Relaxed surfaces of Y17N21Zr2 (P4/mmm)

Miller indices refer to the conventional cell with roughly a = 3.4 Å, c = 50.2 Å. A slab's termination, or an adsorbate's site, needn't be the most stable one. Unless it was free, the lattice is the bulk crystal's, which may come from another functional.

A (001) slab (21 N, 17 Y and 2 Zr atoms), relaxed in r2SCAN with the first 32 atoms held:
40
Lattice="3.4223 0 0 0 3.4223 0 0 0 62.8995" pbc="T T F"
Y 0 0 13.753
N 1.711 1.711 13.844
Y 1.711 1.711 16.207
N 0 0 16.33
Y 0 0 18.706
N 1.711 1.711 18.87
N 0 0 21.09
Zr 1.711 1.711 21.09
N 1.711 1.711 23.324
Y 0 0 23.469
N 0 0 25.868
Y 1.711 1.711 25.939
N 1.711 1.711 28.333
Y 0 0 28.378
N 0 0 30.807
Y 1.711 1.711 30.826
Y 0 0 33.276
N 1.711 1.711 33.276
N 0 0 35.745
Y 1.711 1.711 35.725
Y 0 0 38.174
N 1.711 1.711 38.219
Y 1.711 1.711 40.613
N 0 0 40.684
Y 0 0 43.083
N 1.711 1.711 43.228
N 0 0 45.462
Zr 1.711 1.711 45.461
N 1.711 1.711 47.682
Y 0 0 47.846
N 0 0 50.222
Y 1.711 1.711 50.345
N 1.711 1.711 7.621
N 1.711 1.711 8.724
Y 1.711 1.711 11.327
N 0 0 11.441
Y 0 0 52.76
N 1.711 1.711 52.755
N 0 0 55.104
Y 1.711 1.711 55.148

A (110) slab (105 N, 85 Y and 10 Zr atoms), relaxed in r2SCAN:
200
Lattice="4.8399 0 0 0 50.1354 0 0 0 24.9797" pbc="T T F"
Y 0 0 7.641
Y 2.42 2.432 7.641
Y 0 4.869 7.646
Y 0 45.267 7.646
Y 2.42 47.703 7.641
N 2.42 0 7.674
N 0 2.455 7.672
N 2.42 4.924 7.671
Y 2.42 7.289 7.658
N 0 7.37 7.685
Y 0 9.777 7.699
N 2.42 9.938 7.722
N 2.42 14.288 7.735
Y 0 14.469 7.706
N 0 16.837 7.714
Y 2.42 16.983 7.678
N 2.42 19.339 7.718
Y 0 19.406 7.69
N 2.42 24.511 7.657
N 2.42 25.624 7.657
Y 0 30.73 7.69
N 2.42 30.797 7.718
Y 2.42 33.152 7.678
N 0 33.298 7.714
Y 0 35.667 7.706
N 2.42 35.847 7.735
N 2.42 40.197 7.722
Y 0 40.358 7.699
N 0 42.765 7.685
Y 2.42 42.846 7.658
N 2.42 45.212 7.671
N 0 47.68 7.672
N 0 21.636 7.81
Y 2.42 21.772 7.781
Y 2.42 28.363 7.781
N 0 28.5 7.81
N 0 12.117 7.933
N 0 38.018 7.933
Zr 2.42 12.12 7.98
Zr 2.42 38.016 7.98
N 0 0 10.006
Y 2.42 0 10.035
Y 0 2.436 10.036
N 2.42 2.442 10.004
N 0 4.885 10.005
Y 2.42 4.867 10.04
Y 0 7.297 10.045
N 2.42 7.323 10.009
N 2.42 16.91 10.025
N 2.42 21.755 10.044
N 2.42 28.38 10.044
N 2.42 33.225 10.025
Y 0 42.839 10.045
N 2.42 42.813 10.009
N 0 45.251 10.005
Y 2.42 45.268 10.04
Y 0 47.699 10.036
N 2.42 47.693 10.004
Y 2.42 9.704 10.109
N 0 9.823 10.059
N 2.42 12.12 10.11
N 0 14.399 10.067
Y 2.42 14.539 10.111
Y 0 16.978 10.06
N 0 19.351 10.058
Y 2.42 19.417 10.092
Y 0 21.909 10.079
N 0 24.509 10.141
N 0 25.626 10.141
Y 0 28.226 10.079
Y 2.42 30.718 10.092
N 0 30.784 10.058
Y 0 33.158 10.06
Y 2.42 35.597 10.111
N 0 35.736 10.067
N 2.42 38.015 10.11
N 0 40.312 10.059
Y 2.42 40.431 10.109
Zr 0 12.115 10.157
Zr 0 38.021 10.157
Y 0 0 12.49
N 2.42 0 12.49
N 0 2.439 12.49
Y 2.42 2.434 12.49
Y 0 4.867 12.49
N 2.42 4.883 12.49
N 0 7.311 12.49
Y 2.42 7.278 12.49
Y 0 9.724 12.49
N 2.42 9.824 12.49
N 0 12.119 12.49
Zr 2.42 12.113 12.49
N 2.42 14.399 12.49
Y 0 14.516 12.49
N 0 16.894 12.49
Y 2.42 16.991 12.49
Y 0 19.447 12.49
N 2.42 19.366 12.49
N 0 21.746 12.49
Y 2.42 21.932 12.49
N 2.42 24.506 12.49
N 2.42 25.629 12.49
Y 2.42 28.203 12.49
N 0 28.389 12.49
Y 0 30.689 12.49
N 2.42 30.769 12.49
Y 2.42 33.144 12.49
N 0 33.241 12.49
Y 0 35.619 12.49
N 2.42 35.736 12.49
N 0 38.016 12.49
Zr 2.42 38.022 12.49
N 2.42 40.311 12.49
Y 0 40.412 12.49
N 0 42.824 12.49
Y 2.42 42.858 12.49
Y 0 45.269 12.49
N 2.42 45.253 12.49
N 0 47.696 12.49
Y 2.42 47.702 12.49
Zr 0 12.115 14.823
N 0 24.509 14.839
N 0 25.626 14.839
Zr 0 38.021 14.823
Y 2.42 0 14.944
Y 0 2.436 14.944
Y 2.42 4.867 14.94
Y 0 7.297 14.934
Y 2.42 9.704 14.871
N 0 9.823 14.921
N 2.42 12.12 14.87
N 0 14.399 14.913
Y 2.42 14.539 14.869
Y 0 16.978 14.92
N 0 19.351 14.922
Y 2.42 19.417 14.887
N 2.42 21.755 14.936
Y 0 21.909 14.9
Y 0 28.226 14.9
N 2.42 28.38 14.936
Y 2.42 30.718 14.887
N 0 30.784 14.922
Y 0 33.158 14.92
Y 2.42 35.597 14.869
N 0 35.736 14.913
N 2.42 38.015 14.87
N 0 40.312 14.921
Y 2.42 40.431 14.871
Y 0 42.839 14.934
Y 2.42 45.268 14.94
Y 0 47.699 14.944
N 0 0 14.974
N 2.42 2.442 14.976
N 0 4.885 14.975
N 2.42 7.323 14.971
N 2.42 16.91 14.955
N 2.42 33.225 14.955
N 2.42 42.813 14.971
N 0 45.251 14.975
N 2.42 47.693 14.976
N 0 12.117 17.046
Zr 2.42 12.12 16.999
N 0 38.018 17.046
Zr 2.42 38.016 16.999
N 2.42 14.288 17.245
N 0 21.636 17.17
Y 2.42 21.772 17.198
Y 2.42 28.363 17.198
N 0 28.5 17.17
N 2.42 35.847 17.245
Y 0 0 17.339
N 2.42 0 17.306
Y 2.42 2.432 17.339
N 0 2.455 17.307
Y 0 4.869 17.334
N 2.42 4.924 17.308
Y 2.42 7.289 17.322
N 0 7.37 17.295
Y 0 9.777 17.281
N 2.42 9.938 17.258
Y 0 14.469 17.274
N 0 16.837 17.265
Y 2.42 16.983 17.302
N 2.42 19.339 17.262
Y 0 19.406 17.289
N 2.42 24.511 17.323
N 2.42 25.624 17.323
Y 0 30.73 17.289
N 2.42 30.797 17.262
Y 2.42 33.152 17.302
N 0 33.298 17.265
Y 0 35.667 17.274
N 2.42 40.197 17.258
Y 0 40.358 17.281
N 0 42.765 17.295
Y 2.42 42.846 17.322
N 2.42 45.212 17.308
Y 0 45.267 17.334
N 0 47.68 17.307
Y 2.42 47.703 17.339

A (112) slab (105 N, 85 Y and 10 Zr atoms), relaxed in r2SCAN:
200
Lattice="4.8399 0 0 0 50.3684 0 0 0 29.1578" pbc="T T F"
Y 0 28.213 7.692
N 2.42 28.259 7.731
N 0 30.519 7.908
Y 2.42 30.505 7.881
Y 0 32.889 8.138
N 2.42 32.979 8.176
Y 2.42 35.336 8.416
N 0 35.482 8.456
Zr 0 37.626 8.926
N 2.42 37.632 8.875
N 0 39.817 8.879
Y 2.42 39.973 8.874
Y 0 42.435 9.074
N 2.42 42.362 9.093
N 0 44.788 9.314
Y 2.42 44.838 9.292
N 2.42 47.236 9.55
Y 0 47.257 9.519
N 2.42 24.014 9.731
Y 2.42 49.674 9.749
N 2.42 25.11 9.842
N 0 49.673 9.784
N 0 27.893 9.938
Y 0 1.723 9.98
N 2.42 1.744 10.014
Y 2.42 27.776 9.971
Y 2.42 4.146 10.217
N 0 4.198 10.248
N 2.42 30.251 10.237
Y 0 30.209 10.287
Y 0 6.554 10.462
N 2.42 6.632 10.497
Y 2.42 32.621 10.512
N 0 32.672 10.468
Y 2.42 9.027 10.743
N 0 9.184 10.782
Y 0 35.021 10.813
N 2.42 35.147 10.772
N 0 37.41 11.045
Zr 2.42 37.409 11.094
N 2.42 11.334 11.209
N 0 13.514 11.229
Y 2.42 13.702 11.22
N 2.42 39.697 11.221
Zr 0 11.333 11.255
Y 0 39.802 11.285
N 0 42.178 11.412
N 2.42 16.06 11.476
Y 0 16.218 11.455
Y 2.42 42.197 11.452
N 2.42 44.597 11.642
N 0 18.553 11.748
Y 2.42 18.632 11.729
Y 0 44.61 11.678
N 0 47.022 11.873
Y 2.42 47.024 11.904
N 2.42 20.827 12.101
Y 0 20.992 12.077
N 0 23.665 12.129
Y 0 49.444 12.134
N 2.42 49.447 12.105
N 0 24.782 12.217
N 0 1.505 12.335
Y 2.42 1.497 12.365
Y 0 27.431 12.382
N 2.42 27.604 12.383
Y 0 3.913 12.6
N 2.42 3.933 12.567
Y 2.42 29.896 12.665
N 0 29.96 12.659
Y 2.42 6.329 12.838
N 0 6.357 12.804
Y 0 32.339 12.928
N 2.42 32.419 12.924
Y 0 8.717 13.135
N 2.42 8.839 13.096
Y 2.42 34.789 13.178
N 0 34.892 13.187
N 0 11.118 13.374
Zr 2.42 11.107 13.42
Zr 0 37.174 13.416
N 2.42 37.169 13.415
N 2.42 13.393 13.561
Y 0 13.523 13.616
N 0 39.451 13.643
Y 2.42 39.547 13.651
N 0 15.895 13.783
Y 2.42 15.955 13.818
N 2.42 41.943 13.885
Y 0 41.975 13.889
N 2.42 18.319 14.081
Y 0 18.384 14.111
N 0 44.355 14.117
Y 2.42 44.371 14.118
N 0 20.713 14.337
Y 0 46.788 14.349
N 2.42 46.782 14.348
Y 2.42 20.867 14.374
N 2.42 23.463 14.555
N 2.42 24.58 14.603
N 0 49.206 14.579
Y 2.42 49.206 14.579
Y 0 1.255 14.809
N 2.42 1.261 14.809
Y 2.42 27.176 14.784
N 0 27.33 14.821
N 0 3.688 15.041
Y 2.42 3.672 15.039
Y 0 29.659 15.047
N 2.42 29.725 15.077
Y 0 6.068 15.269
N 2.42 6.1 15.273
Y 2.42 32.088 15.34
N 0 32.148 15.375
Y 2.42 8.496 15.506
N 0 8.593 15.515
Y 0 34.521 15.541
N 2.42 34.65 15.597
Zr 0 10.869 15.742
N 2.42 10.875 15.742
Zr 2.42 36.936 15.738
N 0 36.925 15.784
N 0 13.152 15.971
Y 2.42 13.254 15.979
Y 0 39.326 16.023
N 2.42 39.204 16.062
N 2.42 15.624 16.233
Y 0 15.704 16.23
Y 2.42 41.715 16.32
N 0 41.686 16.354
N 0 18.084 16.499
Y 2.42 18.147 16.492
Y 0 44.13 16.558
N 2.42 44.11 16.59
N 2.42 20.439 16.775
Y 0 20.612 16.776
N 0 46.538 16.823
Y 2.42 46.546 16.793
N 0 23.261 16.941
N 0 24.378 17.028
Y 0 48.967 17.024
Y 0 27.051 17.081
N 2.42 27.216 17.057
N 2.42 48.964 17.052
N 0 1.021 17.285
Y 2.42 1.019 17.254
Y 2.42 29.411 17.429
N 0 29.49 17.41
Y 0 3.433 17.48
N 2.42 3.446 17.515
Y 2.42 5.846 17.706
N 0 5.865 17.746
Y 0 31.825 17.703
N 2.42 31.983 17.682
Y 0 8.241 17.873
N 2.42 8.346 17.936
Y 2.42 34.341 17.938
N 0 34.529 17.929
Zr 0 36.71 17.903
N 2.42 36.709 17.948
N 0 10.633 18.113
Zr 2.42 10.634 18.064
Y 0 13.022 18.345
N 2.42 12.896 18.385
N 0 38.859 18.376
Y 2.42 39.016 18.415
Y 2.42 15.422 18.646
N 0 15.371 18.689
N 2.42 41.411 18.661
Y 0 41.489 18.696
Y 0 17.834 18.87
N 2.42 17.792 18.92
N 0 43.845 18.91
Y 2.42 43.897 18.941
N 2.42 46.299 19.143
N 0 20.15 19.22
Y 2.42 20.267 19.187
Y 0 46.32 19.178
N 2.42 22.933 19.316
N 2.42 24.03 19.427
N 0 48.738 19.374
Y 2.42 48.738 19.409
Y 0 0.786 19.639
N 2.42 0.807 19.608
N 0 3.256 19.844
Y 2.42 3.205 19.866
Y 0 5.608 20.084
N 2.42 5.681 20.065
Zr 0 10.417 20.232
Y 2.42 8.07 20.284
N 0 8.226 20.278
N 2.42 10.411 20.283
N 0 12.561 20.702
Y 2.42 12.707 20.742
N 2.42 15.064 20.982
Y 0 15.154 21.02
N 0 17.524 21.25
Y 2.42 17.539 21.277
N 2.42 19.784 21.427
Y 0 19.83 21.466

A (111) slab (105 N, 85 Y and 10 Zr atoms), relaxed in r2SCAN with the first 74 atoms held:
200
Lattice="4.8399 0 0 2.4199 50.1937 0 0 0 27.2633" pbc="T T F"
N 2.42 2.116 11.422
Y 4.84 2.097 11.421
Y 2.42 4.542 11.539
N 4.84 4.587 11.541
N 2.42 7.049 11.66
Y 4.84 6.978 11.656
Y 2.42 9.446 11.775
N 4.84 9.59 11.782
N 2.42 11.822 11.89
Zr 4.84 11.821 11.89
N 4.84 14.039 11.997
Y 2.42 14.203 12.005
N 2.42 16.576 12.12
Y 4.84 16.699 12.126
Y 2.42 19.15 12.244
N 4.84 19.059 12.239
N 2.42 21.447 12.355
Y 4.84 21.598 12.362
N 4.84 24.131 12.484
N 4.84 25.246 12.538
Y 4.84 27.779 12.66
N 2.42 27.93 12.668
Y 2.42 30.227 12.778
N 4.84 30.318 12.783
Y 4.84 32.678 12.897
N 2.42 32.801 12.903
Y 2.42 35.174 13.017
N 4.84 35.338 13.025
N 2.42 37.555 13.132
Zr 4.84 37.556 13.132
N 4.84 39.787 13.24
Y 2.42 39.931 13.247
N 2.42 42.328 13.363
Y 4.84 42.399 13.366
Y 2.42 44.835 13.484
N 4.84 44.79 13.481
N 2.42 47.261 13.601
Y 4.84 47.28 13.602
Y 2.42 49.727 13.72
N 4.84 49.727 13.72
Y 2.42 1.98 13.838
N 4.84 1.999 13.839
Y 4.84 4.425 13.956
N 2.42 4.47 13.958
Y 2.42 6.862 14.073
N 4.84 6.933 14.077
Y 4.84 9.329 14.193
N 2.42 9.473 14.199
Zr 2.42 11.705 14.307
N 4.84 11.705 14.307
N 2.42 13.923 14.414
Y 4.84 14.086 14.422
N 4.84 16.46 14.537
Y 2.42 16.583 14.543
N 2.42 18.942 14.657
Y 4.84 19.033 14.661
N 4.84 21.33 14.772
Y 2.42 21.481 14.779
N 2.42 24.014 14.901
N 2.42 25.129 14.955
Y 2.42 27.662 15.077
N 4.84 27.814 15.085
Y 4.84 30.111 15.196
N 2.42 30.202 15.2
Y 2.42 32.561 15.314
N 4.84 32.684 15.32
Y 4.84 35.058 15.434
N 2.42 35.221 15.442
Zr 2.42 37.439 15.549
N 4.84 37.438 15.549
N 2.42 39.67 15.657
Y 4.84 39.814 15.664
N 4.84 42.211 15.78
Y 2.42 42.282 15.783
N 4.84 24.489 7.533
N 4.84 25.586 7.636
Y 4.84 28.218 7.944
N 2.42 28.325 7.981
Y 2.42 30.558 7.988
N 4.84 30.62 8.016
Y 4.84 32.967 8.095
N 2.42 33.101 8.138
Y 2.42 35.466 8.239
N 4.84 35.636 8.284
N 4.84 39.986 8.485
Y 2.42 40.149 8.462
Y 4.84 42.649 8.547
N 2.42 37.8 8.575
Zr 4.84 37.794 8.63
N 2.42 42.562 8.57
N 4.84 45.021 8.678
Y 2.42 45.076 8.658
N 2.42 47.503 8.802
Y 4.84 47.522 8.775
Y 2.42 49.967 8.902
N 4.84 49.978 8.932
Y 2.42 2.214 9.035
N 4.84 2.249 9.065
N 2.42 4.72 9.185
Y 4.84 4.659 9.158
Y 2.42 7.086 9.283
N 4.84 7.17 9.306
Y 4.84 9.578 9.392
N 2.42 9.738 9.423
N 2.42 14.106 9.639
Y 4.84 14.287 9.618
Zr 2.42 11.92 9.745
N 4.84 11.919 9.687
N 4.84 16.642 9.778
Y 2.42 16.791 9.754
N 2.42 19.133 9.889
Y 4.84 19.215 9.856
N 4.84 21.425 10.087
Y 2.42 21.597 10.064
N 2.42 24.19 10.074
N 2.42 25.308 10.142
Y 2.42 27.911 10.235
N 4.84 28.078 10.203
Y 4.84 30.405 10.385
N 2.42 30.47 10.357
N 4.84 32.91 10.443
Y 2.42 32.841 10.476
Y 4.84 35.27 10.64
N 2.42 35.413 10.606
Zr 2.42 37.685 10.79
N 4.84 37.682 10.766
N 2.42 39.977 10.818
Y 4.84 40.098 10.871
Y 2.42 42.513 10.929
N 4.84 42.487 10.887
N 2.42 44.938 11.009
Y 4.84 44.953 11.044
N 4.84 47.395 11.128
Y 2.42 47.395 11.16
Y 4.84 49.843 11.287
N 2.42 49.851 11.253
Y 4.84 44.716 15.912
N 2.42 44.686 15.951
Y 2.42 47.159 16.044
N 4.84 47.146 16.074
N 2.42 49.604 16.195
Y 4.84 49.608 16.165
N 2.42 1.867 16.323
Y 4.84 1.864 16.286
Y 2.42 4.307 16.399
N 4.84 4.323 16.439
Y 4.84 6.749 16.512
N 2.42 6.775 16.554
Y 2.42 9.166 16.569
N 4.84 9.283 16.622
Zr 4.84 11.576 16.649
N 2.42 11.579 16.674
N 4.84 13.854 16.835
Y 2.42 13.985 16.796
N 2.42 16.352 17.003
Y 4.84 16.41 16.959
Y 2.42 18.845 17.044
N 4.84 18.788 17.086
Y 4.84 21.331 17.212
N 4.84 23.955 17.214
N 2.42 21.166 17.255
N 4.84 25.071 17.266
Y 4.84 27.672 17.368
N 2.42 27.833 17.36
N 4.84 30.126 17.549
Y 2.42 30.048 17.583
Y 4.84 32.472 17.684
N 2.42 32.616 17.662
Zr 4.84 37.34 17.695
Y 2.42 34.973 17.821
N 4.84 35.151 17.799
N 2.42 37.339 17.752
N 4.84 39.516 18.016
Y 2.42 39.682 18.048
N 2.42 42.08 18.136
Y 4.84 42.173 18.161
N 4.84 44.53 18.271
Y 2.42 44.599 18.301
N 2.42 47.016 18.4
Y 4.84 47.047 18.429
N 4.84 49.486 18.521
N 4.84 1.763 18.645
Y 2.42 49.49 18.551
Y 2.42 1.74 18.672
N 2.42 4.247 18.766
Y 4.84 4.187 18.787
Zr 2.42 11.468 18.81
Y 2.42 6.614 18.894
N 4.84 6.704 18.871
N 4.84 11.466 18.867
Y 4.84 9.115 18.978
N 2.42 9.282 18.956
N 2.42 13.64 19.157
Y 4.84 13.793 19.199
N 4.84 16.169 19.305
Y 2.42 16.275 19.339
N 2.42 18.656 19.428
Y 4.84 18.681 19.449
N 4.84 20.929 19.473
Y 2.42 20.982 19.51

A (113) slab (105 N, 85 Y and 10 Zr atoms), relaxed in r2SCAN with the first 130 atoms held:
200
Lattice="4.8399 0 0 2.4199 50.6583 0 0 0 31.7012" pbc="T T F"
Y 2.42 5.874 11.85
N 4.84 5.944 11.861
N 4.84 41.593 12.132
Y 2.42 41.663 12.142
Y 4.84 8.319 12.204
N 2.42 8.462 12.225
Y 4.84 26.831 12.44
Zr 2.42 10.673 12.545
N 4.84 10.673 12.545
N 2.42 26.981 12.462
N 2.42 44.033 12.486
Y 4.84 44.077 12.492
Y 2.42 29.257 12.791
N 4.84 29.347 12.804
Y 2.42 46.5 12.843
N 4.84 46.481 12.84
N 2.42 12.87 12.864
Y 4.84 13.032 12.887
Y 4.84 31.685 13.143
N 4.84 15.384 13.228
Y 2.42 15.506 13.245
N 2.42 31.807 13.16
N 2.42 48.924 13.194
Y 4.84 48.924 13.194
N 2.42 0.709 13.548
Y 4.84 0.69 13.545
Y 2.42 34.158 13.501
N 4.84 34.32 13.524
N 2.42 17.844 13.584
Y 4.84 17.934 13.597
N 2.42 36.517 13.843
Zr 4.84 36.518 13.843
Y 2.42 3.113 13.896
N 4.84 3.158 13.902
N 4.84 20.21 13.926
Y 2.42 20.36 13.948
Y 4.84 5.527 14.245
N 4.84 38.729 14.163
Y 2.42 38.871 14.183
N 2.42 5.598 14.256
N 2.42 22.869 14.311
N 2.42 23.974 14.471
N 2.42 41.246 14.527
Y 4.84 41.316 14.537
Y 2.42 7.972 14.599
N 4.84 8.115 14.62
Y 2.42 26.484 14.835
N 2.42 10.326 14.94
Zr 4.84 10.326 14.94
N 4.84 26.634 14.857
Y 2.42 43.73 14.887
N 4.84 43.686 14.881
Y 4.84 28.91 15.186
N 2.42 29 15.199
N 2.42 46.134 15.235
Y 4.84 46.153 15.238
N 4.84 12.523 15.258
Y 2.42 12.685 15.282
Y 2.42 31.338 15.538
N 2.42 15.037 15.622
Y 4.84 15.159 15.64
N 4.84 31.46 15.555
Y 2.42 48.577 15.589
N 4.84 48.577 15.589
Y 2.42 0.343 15.94
N 4.84 0.363 15.943
Y 4.84 33.811 15.896
N 2.42 33.973 15.919
N 4.84 17.497 15.979
Y 2.42 17.587 15.992
Zr 2.42 36.171 16.238
N 4.84 36.17 16.237
N 2.42 2.811 16.297
Y 4.84 2.766 16.291
N 2.42 19.863 16.321
Y 4.84 20.013 16.343
Y 2.42 5.181 16.64
N 2.42 38.382 16.558
Y 4.84 38.525 16.578
N 4.84 5.251 16.651
N 4.84 22.523 16.706
N 4.84 23.627 16.866
N 4.84 40.899 16.922
Y 2.42 40.969 16.932
Y 4.84 7.625 16.994
N 2.42 7.768 17.015
Y 4.84 26.137 17.23
Zr 2.42 9.979 17.335
N 4.84 9.98 17.335
N 2.42 26.287 17.252
N 2.42 43.339 17.276
Y 4.84 43.383 17.282
Y 2.42 28.563 17.581
N 4.84 28.653 17.594
Y 2.42 45.806 17.633
N 4.84 45.787 17.63
N 2.42 12.177 17.653
Y 4.84 12.339 17.677
Y 4.84 30.991 17.933
N 4.84 14.69 18.017
Y 2.42 14.812 18.035
N 2.42 31.113 17.95
N 2.42 48.231 17.984
Y 4.84 48.231 17.984
Y 0 -0.003 18.335
N 2.42 0.016 18.338
Y 2.42 33.465 18.291
N 4.84 33.627 18.314
N 2.42 17.15 18.374
Y 4.84 17.24 18.387
N 2.42 35.824 18.632
Zr 4.84 35.824 18.633
Y 2.42 2.42 18.686
N 4.84 2.464 18.692
N 4.84 19.516 18.716
Y 2.42 19.666 18.738
Y 4.84 4.834 19.035
N 2.42 4.904 19.045
N 4.84 38.035 18.953
Y 2.42 38.178 18.973
N 2.42 22.176 19.101
N 2.42 23.281 19.261
N 2.42 40.552 19.317
Y 4.84 40.623 19.327
Y 2.42 7.279 19.389
N 4.84 7.421 19.41
N 2.42 9.633 19.73
Zr 4.84 9.632 19.73
Y 2.42 43.037 19.677
N 4.84 42.992 19.67
N 2.42 27.836 7.818
Y 4.84 27.798 7.772
Y 2.42 30.093 8.034
N 4.84 30.08 8.071
N 2.42 32.535 8.433
Y 4.84 32.476 8.4
Y 2.42 34.912 8.773
N 4.84 35.036 8.825
N 2.42 37.189 9.317
Zr 4.84 37.18 9.385
N 4.84 39.377 9.455
Y 2.42 39.534 9.452
N 2.42 41.938 9.799
Y 4.84 42.006 9.79
Y 2.42 27.331 10.032
N 4.84 27.362 10.024
Y 2.42 44.414 10.131
N 4.84 44.357 10.15
N 2.42 29.697 10.385
Y 4.84 29.708 10.429
N 2.42 46.815 10.507
Y 4.84 46.843 10.483
N 4.84 32.13 10.711
Y 2.42 32.114 10.756
Y 2.42 49.266 10.834
N 4.84 49.259 10.862
N 2.42 34.6 11.115
Y 2.42 1.031 11.186
N 4.84 1.048 11.214
Y 4.84 34.492 11.152
Y 4.84 3.457 11.53
Zr 2.42 36.863 11.521
N 4.84 36.863 11.504
N 2.42 3.505 11.561
N 2.42 39.14 11.771
Y 4.84 39.247 11.841
Y 2.42 12.016 20.046
N 2.42 45.452 19.966
Y 4.84 45.464 19.999
N 4.84 11.886 20.08
Y 2.42 47.888 20.344
N 4.84 47.898 20.317
Y 4.84 14.411 20.43
N 2.42 14.355 20.464
N 2.42 50.343 20.671
Y 4.84 50.311 20.694
Y 2.42 16.819 20.752
N 4.84 16.776 20.781
N 2.42 2.141 21.029
Y 4.84 2.08 21.045
Y 4.84 19.24 21.141
N 2.42 19.13 21.161
Y 2.42 4.489 21.386
N 4.84 4.57 21.377
N 4.84 21.844 21.532
N 2.42 7.115 21.75
N 4.84 22.931 21.709
Y 4.84 6.959 21.755
Zr 2.42 9.329 21.848
N 4.84 9.309 21.908
N 2.42 11.451 22.373
Y 4.84 11.611 22.435
N 4.84 13.953 22.744
Y 2.42 14.063 22.793
N 2.42 16.397 23.1
Y 4.84 16.439 23.136
N 4.84 18.669 23.351
Y 2.42 18.757 23.402
N 2.42 21.305 24.13
N 2.42 22.39 24.316
